Relaxed crystal structures

PtSbAs (Pca21), relaxed in HSE06:
{"group": "Pca2_1", "cell": {"a": 6.23, "b": 6.221, "c": 6.23}, "sites": [["Pt", "4a", 0.0084, 0.2377, 0], ["Sb", "4a", 0.1183, 0.6348, 0.1151], ["As", "4a", 0.1227, 0.1248, 0.374]]}

BePtS (Pca21), relaxed in HSE06:
{"group": "Pca2_1", "cell": {"a": 6.79, "b": 6.52, "c": 5.142}, "sites": [["Pt", "4a", -0.2013, 0.2878, 0], ["Be", "4a", 0.0417, 0.5308, 0.1515], ["S", "4a", 0.0232, 0.2475, 0.3359]]}

PtBP (Cmc21), no spin, relaxed in HSE06:
{"group": "Cmc2_1", "cell": {"a": 4.668, "b": 5.751, "c": 5.742}, "sites": [["Pt", "4a", 0, 0.2235, 0], ["B", "4a", 0, 0.1246, 0.3677], ["P", "4a", 0, 0.3674, 0.6071]]}

PtSiS (Pbca), relaxed in HSE06:
{"group": "Pbca", "cell": {"a": 5.771, "b": 5.743, "c": 11.815}, "sites": [["Pt", "8c", -0.0097, 0.8202, 0.132], ["Si", "8c", 0.1084, 0.9305, 0.3168], ["S", "8c", 0.1148, 0.212, 0.0737]]}
